Relaxed crystal structures

Cs10LiCu4Nb4AsTe20 (C2), relaxed in r2SCAN+rVV10:
{"group": "C2", "cell": {"a": 38.26, "b": 13.199, "c": 6.168, "beta": 94.83}, "sites": [["As", "2a", 0, -0.0148, 0], ["Li", "2b", 0, -0.0171, 0.5], ["Te", "4c", 0.0392, 0.103, 0.2483], ["Te", "4c", 0.039, 0.8658, 0.7922], ["Nb", "4c", 0.2001, 0.0018, 0.5978], ["Cu", "4c", 0.2002, -0.0003, 0.0982], ["Te", "4c", 0.2394, 0.114, 0.8714], ["Te", "4c", 0.1613, 0.8867, 0.8281], ["Te", "4c", 0.2394, 0.8876, 0.3692], ["Te", "4c", 0.1608, 0.1135, 0.3234], ["Nb", "4c", 0.3994, 0.0016, 0.1949], ["Cu", "4c", 0.3995, 0.0011, 0.6945], ["Te", "4c", 0.4387, 0.1161, 0.4663], ["Te", "4c", 0.3606, 0.8872, 0.4261], ["Te", "4c", 0.4378, 0.8854, 0.9647], ["Te", "4c", 0.3598, 0.1126, 0.9222], ["Cs", "4c", 0.0985, 0.1328, 0.7886], ["Cs", "4c", 0.101, 0.8623, 0.3023], ["Cs", "4c", 0.2995, 0.1394, 0.3973], ["Cs", "4c", 0.2997, 0.8619, 0.8981], ["Cs", "2a", 0, 0.624, 0], ["Cs", "2b", 0, 0.3556, 0.5]]}

Cs10LiBiCu4Nb4Te20 (C2), relaxed in r2SCAN+rVV10:
{"group": "C2", "cell": {"a": 38.636, "b": 13.197, "c": 6.17, "beta": 94.78}, "sites": [["Bi", "2a", 0, -0.0174, 0], ["Li", "2b", 0, -0.0236, 0.5], ["Te", "4c", 0.0431, 0.1083, 0.2816], ["Te", "4c", 0.0427, 0.8496, 0.7717], ["Nb", "4c", 0.2022, 0.0016, 0.6063], ["Cu", "4c", 0.2021, -0.0005, 0.1066], ["Te", "4c", 0.241, 0.1136, 0.8802], ["Te", "4c", 0.1635, 0.8868, 0.835], ["Te", "4c", 0.241, 0.8872, 0.377], ["Te", "4c", 0.1633, 0.114, 0.3336], ["Nb", "4c", 0.3994, 0.0028, 0.2001], ["Cu", "4c", 0.3994, 0.0029, 0.7004], ["Te", "4c", 0.4384, 0.1182, 0.4714], ["Te", "4c", 0.3613, 0.888, 0.4325], ["Te", "4c", 0.4377, 0.8877, 0.9684], ["Te", "4c", 0.3598, 0.113, 0.9289], ["Cs", "4c", 0.1011, 0.1325, 0.8071], ["Cs", "4c", 0.1031, 0.865, 0.2996], ["Cs", "4c", 0.3, 0.1397, 0.4045], ["Cs", "4c", 0.3003, 0.8616, 0.906], ["Cs", "2a", 0, 0.6215, 0], ["Cs", "2b", 0, 0.3537, 0.5]]}

Cs10LiBiCu4Nb4Te20 (C2), relaxed in r2SCAN+rVV10:
{"group": "C2", "cell": {"a": 25.449, "b": 6.053, "c": 21.764, "beta": 115.21}, "sites": [["Bi", "2a", 0, 0.0003, 0], ["Li", "2a", 0, 0.5127, 0], ["Te", "4c", 0.0553, 0.7773, 0.9268], ["Te", "4c", 0.9124, 0.2672, 0.9039], ["Nb", "4c", 0.8984, 0.5051, 0.5972], ["Cu", "4c", 0.8975, 0.0025, 0.5971], ["Te", "4c", 0.9438, 0.25, 0.5352], ["Te", "4c", 0.8526, 0.2553, 0.6597], ["Te", "4c", 0.8177, 0.7546, 0.5079], ["Te", "4c", 0.9785, 0.7592, 0.6857], ["Nb", "4c", 0.8027, -0.0132, 0.2014], ["Cu", "4c", 0.8018, 0.4842, 0.2025], ["Te", "4c", 0.8458, 0.7278, 0.137], ["Te", "4c", 0.7572, 0.7369, 0.2645], ["Te", "4c", 0.7215, 0.2388, 0.1139], ["Te", "4c", 0.8825, 0.2387, 0.2908], ["Cs", "4c", 0.0195, 0.2628, 0.8032], ["Cs", "4c", 0.924, 0.7403, 0.4085], ["Cs", "4c", 0.8225, 0.2376, 0.0074], ["Cs", "4c", 0.1219, 0.763, 0.2106], ["Cs", "4c", 0.224, 0.2459, 0.6082]]}

Cs10LiBiCu4Nb4Te20 (C2), relaxed in r2SCAN+rVV10:
{"group": "C2", "cell": {"a": 62.918, "b": 6.041, "c": 8.016, "beta": 91.32}, "sites": [["Bi", "2a", 0, -0.0163, 0], ["Li", "2a", 0, 0.4939, 0], ["Te", "4c", 0.0076, 0.7358, 0.6649], ["Te", "4c", 0.0364, 0.2607, 0.0066], ["Nb", "4c", 0.1017, 0.5004, 0.368], ["Cu", "4c", 0.1016, -0.0019, 0.3681], ["Te", "4c", 0.1052, 0.248, 0.1043], ["Te", "4c", 0.0984, 0.2487, 0.6321], ["Te", "4c", 0.1355, 0.7531, 0.401], ["Te", "4c", 0.0679, 0.7507, 0.3352], ["Nb", "4c", 0.2006, 0.0004, 0.7894], ["Cu", "4c", 0.2006, 0.4983, 0.7894], ["Te", "4c", 0.2043, 0.7481, 0.526], ["Te", "4c", 0.1969, 0.7482, 0.0528], ["Te", "4c", 0.2344, 0.2524, 0.8237], ["Te", "4c", 0.1669, 0.2525, 0.755], ["Cs", "4c", 0.0362, 0.2423, 0.4821], ["Cs", "4c", 0.1351, 0.7475, 0.8842], ["Cs", "4c", 0.2338, 0.2478, 0.3062], ["Cs", "4c", 0.9312, 0.7555, 0.1473], ["Cs", "4c", 0.8327, 0.2482, 0.7276]]}

Cs10LiCu4Nb4AsTe20 (C2), relaxed in r2SCAN+rVV10:
{"group": "C2", "cell": {"a": 62.513, "b": 6.018, "c": 7.97, "beta": 91.54}, "sites": [["As", "2a", 0, -0.0133, 0], ["Li", "2a", 0, 0.5166, 0], ["Te", "4c", 0.0053, 0.7683, 0.6771], ["Te", "4c", 0.0337, 0.2306, 0.0101], ["Nb", "4c", 0.1004, 0.5006, 0.3694], ["Cu", "4c", 0.1004, -0.0021, 0.3687], ["Te", "4c", 0.1036, 0.248, 0.1035], ["Te", "4c", 0.0972, 0.2467, 0.6344], ["Te", "4c", 0.1345, 0.7523, 0.4011], ["Te", "4c", 0.0664, 0.7535, 0.3389], ["Nb", "4c", 0.2001, 0.0007, 0.7892], ["Cu", "4c", 0.2001, 0.4981, 0.7892], ["Te", "4c", 0.2038, 0.748, 0.5245], ["Te", "4c", 0.1965, 0.7479, 0.0539], ["Te", "4c", 0.2342, 0.2528, 0.8238], ["Te", "4c", 0.1661, 0.2529, 0.7547], ["Cs", "4c", 0.0345, 0.2565, 0.4872], ["Cs", "4c", 0.1339, 0.7484, 0.8851], ["Cs", "4c", 0.2336, 0.2482, 0.3069], ["Cs", "4c", 0.9334, 0.7405, 0.1448], ["Cs", "4c", 0.8335, 0.2479, 0.7286]]}

Cs20Li2Cu8GeNb8MoTe40 (C2), relaxed in r2SCAN:
{"group": "C2", "cell": {"a": 38.916, "b": 13.588, "c": 12.397, "beta": 94.49}, "sites": [["Cs", "2a", 0, 0, 0], ["Cs", "2b", 0, 0.9917, 0.5], ["Cs", "4c", 0.0004, 0.7182, 0.2454], ["Cs", "4c", 0.0987, 0.4958, 0.9032], ["Cs", "4c", 0.1, 0.2214, 0.1492], ["Cs", "4c", 0.1, 0.4986, 0.3934], ["Cs", "4c", 0.1014, 0.2162, 0.6593], ["Cs", "4c", 0.1995, 0.9998, 0.3001], ["Cs", "4c", 0.1995, 0.7178, 0.5501], ["Cs", "4c", 0.2002, 0.7202, 0.0492], ["Cs", "4c", 0.2005, 0.9983, 0.7997], ["Li", "4c", 0.0009, 0.3457, 0.2442], ["Cu", "4c", 0.0997, 0.855, 0.6508], ["Cu", "4c", 0.1002, 0.8581, 0.1504], ["Cu", "4c", 0.1994, 0.3565, 0.5508], ["Cu", "4c", 0.2012, 0.3574, 0.0512], ["Ge", "2a", 0, 0.3561, 0], ["Nb", "4c", 0.0999, 0.8576, 0.4009], ["Nb", "4c", 0.1002, 0.8594, 0.9002], ["Nb", "4c", 0.2002, 0.3592, 0.3013], ["Nb", "4c", 0.2002, 0.3588, 0.8006], ["Mo", "2b", 0, 0.3516, 0.5], ["Te", "4c", 0.0368, 0.4614, 0.6262], ["Te", "4c", 0.0393, 0.2418, 0.3986], ["Te", "4c", 0.0387, 0.4667, 0.1306], ["Te", "4c", 0.0398, 0.2424, 0.8961], ["Te", "4c", 0.0612, 0.7453, 0.5153], ["Te", "4c", 0.0615, 0.968, 0.764], ["Te", "4c", 0.0617, 0.749, 0.0153], ["Te", "4c", 0.0616, 0.9684, 0.2657], ["Te", "4c", 0.1385, 0.7463, 0.786], ["Te", "4c", 0.1384, 0.9662, 0.5369], ["Te", "4c", 0.1387, 0.7482, 0.2851], ["Te", "4c", 0.1389, 0.9684, 0.0359], ["Te", "4c", 0.1604, 0.4659, 0.6651], ["Te", "4c", 0.1607, 0.2489, 0.4149], ["Te", "4c", 0.1628, 0.2465, 0.9177], ["Te", "4c", 0.1627, 0.4696, 0.1643], ["Te", "4c", 0.2391, 0.248, 0.1876], ["Te", "4c", 0.2387, 0.2479, 0.6849], ["Te", "4c", 0.2385, 0.4677, 0.4382], ["Te", "4c", 0.2389, 0.4689, 0.935]]}

Cs20Ag2Cu8GeNb8MoTe40 (C2), relaxed in r2SCAN:
{"group": "C2", "cell": {"a": 38.901, "b": 13.573, "c": 12.425, "beta": 94.56}, "sites": [["Cs", "2a", 0, 0, 0], ["Cs", "2b", 0, 0.9904, 0.5], ["Cs", "4c", 0.0003, 0.7188, 0.2461], ["Cs", "4c", 0.0986, 0.497, 0.9006], ["Cs", "4c", 0.0995, 0.2244, 0.1504], ["Cs", "4c", 0.1006, 0.4997, 0.3905], ["Cs", "4c", 0.1015, 0.2199, 0.6615], ["Cs", "4c", 0.1994, 1.0019, 0.3], ["Cs", "4c", 0.1995, 0.7201, 0.5499], ["Cs", "4c", 0.2002, 0.7222, 0.0488], ["Cs", "4c", 0.2004, 1.0003, 0.7995], ["Ag", "4c", 0.0007, 0.351, 0.2605], ["Cu", "4c", 0.0997, 0.8572, 0.6503], ["Cu", "4c", 0.1001, 0.86, 0.1499], ["Cu", "4c", 0.1996, 0.3585, 0.5508], ["Cu", "4c", 0.2015, 0.3594, 0.0512], ["Ge", "2a", 0, 0.3589, 0], ["Nb", "4c", 0.0999, 0.8596, 0.4004], ["Nb", "4c", 0.1001, 0.8614, 0.8998], ["Nb", "4c", 0.2003, 0.3612, 0.3011], ["Nb", "4c", 0.2004, 0.3609, 0.8007], ["Mo", "2b", 0, 0.3527, 0.5], ["Te", "4c", 0.0388, 0.4671, 0.6193], ["Te", "4c", 0.0401, 0.2392, 0.403], ["Te", "4c", 0.0391, 0.4708, 0.129], ["Te", "4c", 0.0397, 0.2439, 0.8966], ["Te", "4c", 0.0615, 0.7465, 0.5146], ["Te", "4c", 0.0613, 0.9698, 0.7636], ["Te", "4c", 0.0617, 0.7504, 0.0148], ["Te", "4c", 0.0614, 0.9697, 0.2652], ["Te", "4c", 0.1385, 0.7487, 0.7857], ["Te", "4c", 0.1381, 0.9691, 0.5365], ["Te", "4c", 0.1389, 0.7508, 0.2848], ["Te", "4c", 0.1386, 0.971, 0.0355], ["Te", "4c", 0.1607, 0.4682, 0.665], ["Te", "4c", 0.1608, 0.251, 0.4146], ["Te", "4c", 0.163, 0.2488, 0.9178], ["Te", "4c", 0.1629, 0.4715, 0.1636], ["Te", "4c", 0.2393, 0.2499, 0.1879], ["Te", "4c", 0.2388, 0.2498, 0.6852], ["Te", "4c", 0.2386, 0.4698, 0.4381], ["Te", "4c", 0.2392, 0.4709, 0.9351]]}

Cs20Li2Cu8TiNb8MoTe40 (C2), relaxed in r2SCAN:
{"group": "C2", "cell": {"a": 38.866, "b": 13.617, "c": 12.402, "beta": 94.44}, "sites": [["Cs", "2a", 0, 0, 0], ["Cs", "2b", 0, 0.9849, 0.5], ["Cs", "4c", 0.0006, 0.7115, 0.246], ["Cs", "4c", 0.0991, 0.4917, 0.9054], ["Cs", "4c", 0.1003, 0.2155, 0.1495], ["Cs", "4c", 0.1006, 0.4939, 0.3936], ["Cs", "4c", 0.1013, 0.2074, 0.6613], ["Cs", "4c", 0.1992, 0.9938, 0.2994], ["Cs", "4c", 0.1994, 0.7111, 0.5497], ["Cs", "4c", 0.2002, 0.7142, 0.0487], ["Cs", "4c", 0.2005, 0.9921, 0.7995], ["Li", "4c", 0.0007, 0.3402, 0.2469], ["Cu", "4c", 0.0996, 0.8477, 0.6502], ["Cu", "4c", 0.1, 0.852, 0.1497], ["Cu", "4c", 0.1995, 0.3501, 0.5516], ["Cu", "4c", 0.2014, 0.3511, 0.0519], ["Ti", "2a", 0, 0.354, 0], ["Nb", "4c", 0.0998, 0.8514, 0.4004], ["Nb", "4c", 0.0998, 0.8523, 0.8997], ["Nb", "4c", 0.2003, 0.3528, 0.302], ["Nb", "4c", 0.2003, 0.3524, 0.8013], ["Mo", "2b", 0, 0.3453, 0.5], ["Te", "4c", 0.0372, 0.4552, 0.6246], ["Te", "4c", 0.0394, 0.2353, 0.3987], ["Te", "4c", 0.0384, 0.4623, 0.1347], ["Te", "4c", 0.0408, 0.2423, 0.8956], ["Te", "4c", 0.0612, 0.7387, 0.5144], ["Te", "4c", 0.0608, 0.9591, 0.763], ["Te", "4c", 0.0612, 0.7429, 0.0155], ["Te", "4c", 0.0615, 0.9623, 0.2656], ["Te", "4c", 0.1384, 0.7398, 0.7859], ["Te", "4c", 0.1384, 0.9593, 0.5369], ["Te", "4c", 0.1387, 0.7429, 0.2842], ["Te", "4c", 0.1384, 0.9625, 0.0346], ["Te", "4c", 0.1603, 0.4589, 0.666], ["Te", "4c", 0.1607, 0.2428, 0.4156], ["Te", "4c", 0.163, 0.2404, 0.9187], ["Te", "4c", 0.1629, 0.4632, 0.1649], ["Te", "4c", 0.2393, 0.2418, 0.1884], ["Te", "4c", 0.2388, 0.2418, 0.6855], ["Te", "4c", 0.2387, 0.461, 0.4389], ["Te", "4c", 0.2391, 0.4626, 0.9354]]}

Cs20Na2Cu8TiNb8MoTe40 (C2), relaxed in r2SCAN+rVV10:
{"group": "C2", "cell": {"a": 38.142, "b": 13.28, "c": 12.387, "beta": 93.51}, "sites": [["Cs", "2a", 0, 0.003, 0], ["Cs", "2b", 0, 0.9945, 0.5], ["Cs", "4c", 0.0003, 0.7254, 0.2477], ["Cs", "4c", 0.1, 0.5029, 0.9196], ["Cs", "4c", 0.108, 0.2292, 0.1753], ["Cs", "4c", 0.0981, 0.5002, 0.4094], ["Cs", "4c", 0.1068, 0.2227, 0.687], ["Cs", "4c", 0.1969, 0.0088, 0.2906], ["Cs", "4c", 0.197, 0.7252, 0.5394], ["Cs", "4c", 0.1977, 0.7289, 0.0392], ["Cs", "4c", 0.198, 0.0081, 0.7904], ["Na", "4c", 0.0065, 0.2615, 0.2384], ["Cu", "4c", 0.0977, 0.8618, 0.6455], ["Cu", "4c", 0.0981, 0.8649, 0.1451], ["Cu", "4c", 0.2044, 0.3682, 0.5682], ["Cu", "4c", 0.2056, 0.3697, 0.0685], ["Ti", "2a", 0, 0.3629, 0], ["Nb", "4c", 0.0978, 0.8652, 0.3958], ["Nb", "4c", 0.098, 0.8663, 0.8952], ["Nb", "4c", 0.2043, 0.3702, 0.3184], ["Nb", "4c", 0.2044, 0.3705, 0.8171], ["Mo", "2b", 0, 0.3471, 0.5], ["Te", "4c", 0.0265, 0.4559, 0.6471], ["Te", "4c", 0.0501, 0.2352, 0.4359], ["Te", "4c", 0.0344, 0.4688, 0.1473], ["Te", "4c", 0.0492, 0.2459, 0.9304], ["Te", "4c", 0.0592, 0.7482, 0.5128], ["Te", "4c", 0.0586, 0.976, 0.7602], ["Te", "4c", 0.0593, 0.7519, 0.0131], ["Te", "4c", 0.0592, 0.9787, 0.2614], ["Te", "4c", 0.1373, 0.7521, 0.7789], ["Te", "4c", 0.1364, 0.9772, 0.5302], ["Te", "4c", 0.1371, 0.7534, 0.278], ["Te", "4c", 0.1367, 0.9795, 0.0286], ["Te", "4c", 0.1635, 0.4778, 0.6824], ["Te", "4c", 0.1655, 0.2563, 0.4365], ["Te", "4c", 0.1674, 0.2548, 0.9378], ["Te", "4c", 0.1655, 0.4818, 0.1832], ["Te", "4c", 0.2437, 0.2563, 0.2018], ["Te", "4c", 0.2437, 0.2569, 0.7], ["Te", "4c", 0.2438, 0.481, 0.452], ["Te", "4c", 0.2437, 0.4835, 0.9494]]}

Cs2CuNbTe4 (Fddd), relaxed in r2SCANh:
{"group": "Fddd", "origin": 2, "cell": {"a": 6.116, "b": 15.645, "c": 27.223}, "sites": [["Nb", "8a", 0.125, 0.125, 0.125], ["Cu", "8b", 0.125, 0.125, 0.625], ["Cs", "16g", 0.125, 0.125, 0.4447], ["Te", "32h", 0.8752, 0.2211, 0.18]]}
